Relaxed surfaces of ZnAl3Zr12 (Im-3m)

Miller indices refer to the conventional cell with roughly a = 8.8 Å. A slab's termination, or an adsorbate's site, needn't be the most stable one. Unless it was free, the lattice is the bulk crystal's, which may come from another functional.

A (100) slab (9 Al, 3 Zn and 36 Zr atoms), relaxed in r2SCAN with the first 16 atoms held:
48
Lattice="8.7332 0 0 0 8.7332 0 0 0 25.9202" pbc="T T F"
Al 0 0 11.867
Al 4.367 0 11.867
Zr 2.18 2.18 11.867
Zr 6.554 2.18 11.867
Al 0 4.367 11.867
Zn 4.367 4.367 11.867
Zr 2.18 6.554 11.867
Zr 6.554 6.554 11.867
Zr 2.187 0 14.046
Zr 6.546 0 14.046
Zr 0 2.187 14.046
Zr 0 6.546 14.046
Zr 4.367 2.18 14.054
Zr 2.18 4.367 14.054
Zr 6.554 4.367 14.054
Zr 4.367 6.554 14.054
Zr 2.234 2.234 7.492
Zr 6.5 2.234 7.492
Zr 2.234 6.5 7.492
Zr 6.5 6.5 7.492
Al 4.367 0 7.619
Al 0 4.367 7.619
Al 4.367 4.367 7.614
Zn 0 0 7.715
Zr 2.194 0 9.619
Zr 6.539 0 9.619
Zr 0 2.194 9.619
Zr 4.367 2.178 9.633
Zr 2.178 4.367 9.633
Zr 6.555 4.367 9.633
Zr 0 6.539 9.619
Zr 4.367 6.555 9.633
Zn 0 0 16.285
Al 4.367 0 16.302
Zr 2.186 2.186 16.281
Zr 6.547 2.186 16.281
Al 0 4.367 16.302
Al 4.367 4.367 16.303
Zr 2.186 6.547 16.281
Zr 6.547 6.547 16.281
Zr 2.177 0 18.367
Zr 6.557 0 18.367
Zr 0 2.177 18.367
Zr 4.367 2.178 18.366
Zr 2.178 4.367 18.366
Zr 6.555 4.367 18.366
Zr 0 6.557 18.367
Zr 4.367 6.555 18.366

A (111) slab (15 Al, 5 Zn and 60 Zr atoms), relaxed in r2SCAN:
80
Lattice="12.3507 0 0 6.1753 10.696 0 0 0 25.0927" pbc="T T F"
Al 6.175 0 7.543
Al 3.088 5.348 7.543
Al 9.263 5.348 7.543
Zn 0 0 7.645
Zr 4.674 2.698 7.566
Zr 7.677 2.698 7.566
Zr 10.844 2.699 7.551
Zr 13.858 2.699 7.551
Zr 6.175 5.299 7.566
Zr 12.351 5.277 7.563
Zr 7.76 8.041 7.551
Zr 16.942 8.041 7.551
Zr 10.746 8.057 7.563
Zr 13.956 8.057 7.563
Zr 9.267 10.651 7.551
Zr 15.435 10.651 7.551
Zr 1.57 0.906 10.038
Zr 4.608 0.893 10.025
Zr 7.742 0.893 10.025
Zr 10.781 0.906 10.038
Zr 3.078 3.544 10.025
Zr 9.273 3.544 10.025
Zn 6.175 3.565 9.993
Al 12.351 3.561 9.992
Zr 10.824 6.249 10.027
Zr 13.877 6.249 10.027
Zr 4.645 6.258 10.025
Zr 7.706 6.258 10.025
Zr 6.175 8.884 10.038
Al 9.259 8.916 9.992
Zr 12.351 8.893 10.027
Al 15.442 8.916 9.992
Al 3.088 1.783 12.546
Al 9.263 1.783 12.546
Zr 12.351 1.791 12.541
Zr 10.802 4.449 12.546
Zr 13.899 4.449 12.546
Al 6.175 7.131 12.546
Zr 9.254 7.131 12.546
Zn 12.351 7.131 12.546
Zr 15.448 7.131 12.546
Zr 7.727 9.8 12.541
Zr 10.802 9.813 12.546
Zr 13.899 9.813 12.546
Zr 16.975 9.8 12.541
Zr 6.175 1.774 12.552
Zr 4.624 4.461 12.552
Zr 7.727 4.461 12.552
Zn 0 0 15.1
Zr 3.098 0.021 15.068
Al 6.175 0.004 15.101
Zr 9.253 0.021 15.068
Zr 1.567 2.672 15.068
Zr 4.606 2.659 15.055
Zr 7.745 2.659 15.055
Zr 10.784 2.672 15.068
Al 3.092 5.346 15.101
Al 9.259 5.346 15.101
Zr 6.175 5.378 15.055
Zr 12.351 5.368 15.066
Zr 4.645 8.003 15.068
Zr 7.706 8.003 15.068
Zr 10.824 8.012 15.066
Zr 13.877 8.012 15.066
Zn 6.175 3.565 17.447
Zr 1.502 0.867 17.527
Zr 4.668 0.866 17.542
Zr 7.682 0.866 17.542
Zr 10.849 0.867 17.527
Zr 3.084 3.61 17.542
Zr 9.267 3.61 17.542
Al 12.351 3.565 17.55
Zr 4.591 6.22 17.542
Zr 7.76 6.22 17.542
Zr 10.746 6.204 17.53
Zr 13.956 6.204 17.53
Al 9.263 8.913 17.55
Al 15.438 8.913 17.55
Zr 6.175 8.962 17.527
Zr 12.351 8.984 17.53

A (211) slab (9 Al, 3 Zn and 36 Zr atoms), relaxed in r2SCAN with the first 16 atoms held:
48
Lattice="7.5632 0 0 0 12.3507 0 0 0 24.8092" pbc="T T F"
Zr 2.521 1.546 11.065
Zr 2.525 4.629 11.071
Zr 2.525 7.722 11.071
Zr 2.521 10.804 11.065
Zr 5.046 0 11.958
Al 5.042 3.088 11.961
Zr 5.038 6.175 11.964
Al 5.042 9.263 11.961
Zr 7.559 1.546 12.851
Zr 0 4.629 12.857
Zr 0 7.722 12.857
Zr 7.559 10.804 12.851
Zn 2.521 0 13.744
Zr 2.521 3.093 13.744
Al 2.521 6.175 13.744
Zr 2.521 9.258 13.744
Zr 0.065 1.528 7.681
Zr 0.054 4.659 7.704
Zr 0.054 7.692 7.704
Zr 0.065 10.823 7.681
Zr 2.405 0 8.384
Al 2.457 3.095 8.406
Zr 2.405 6.175 8.381
Al 2.457 9.256 8.406
Zr 5.053 1.569 9.336
Zr 5.04 4.618 9.344
Zr 5.04 7.733 9.344
Zr 5.053 10.782 9.336
Al 0.006 0 10.17
Zr 7.519 3.079 10.227
Zn 0.014 6.175 10.182
Zr 7.519 9.271 10.227
Zr 5.071 1.572 14.616
Zr 5.076 4.596 14.617
Zr 5.076 7.755 14.617
Zr 5.071 10.778 14.616
Al 0.012 3.088 15.528
Zr 0.093 6.175 15.548
Al 0.012 9.263 15.528
Zr 0.038 0 15.559
Zr 2.508 1.533 16.403
Zr 2.527 4.612 16.358
Zr 2.527 7.739 16.358
Zr 2.508 10.817 16.403
Zn 4.916 6.175 17.004
Al 4.945 0 17.09
Zr 5.143 3.038 17.176
Zr 5.143 9.313 17.176

A (110) slab (6 Al, 2 Zn and 24 Zr atoms), relaxed in r2SCAN with the first 16 atoms held:
32
Lattice="7.5632 0 0 -2.5211 7.1307 0 0 0 25.8043" pbc="T T F"
Zr 2.521 0.887 10.582
Zr -0.004 2.673 10.582
Zr 5.046 4.458 10.582
Zr 2.521 6.244 10.582
Al 0 0 12.129
Zr 5.046 1.78 12.129
Zn 2.521 3.565 12.129
Zr -0.004 5.351 12.129
Zr 2.521 0.887 13.675
Zr -0.004 2.673 13.675
Zr 5.046 4.458 13.675
Zr 2.521 6.244 13.675
Zr 0 0 15.211
Al 5.042 1.783 15.217
Zr 2.521 3.565 15.222
Al 0 5.348 15.217
Zr 2.586 0.85 7.566
Zr -0.061 2.721 7.566
Zr 5.103 4.409 7.566
Zr 2.456 6.281 7.566
Al 5.039 1.785 9.011
Al 0.003 5.346 9.011
Zr 0 0 9.081
Zr 2.521 3.565 9.083
Zr 2.588 0.869 16.76
Zr -0.044 2.729 16.76
Zr 5.086 4.401 16.76
Zr 2.454 6.262 16.76
Zn 0 0 18.013
Al 2.521 3.565 18.138
Zr 5.004 1.81 18.205
Zr 0.038 5.321 18.205
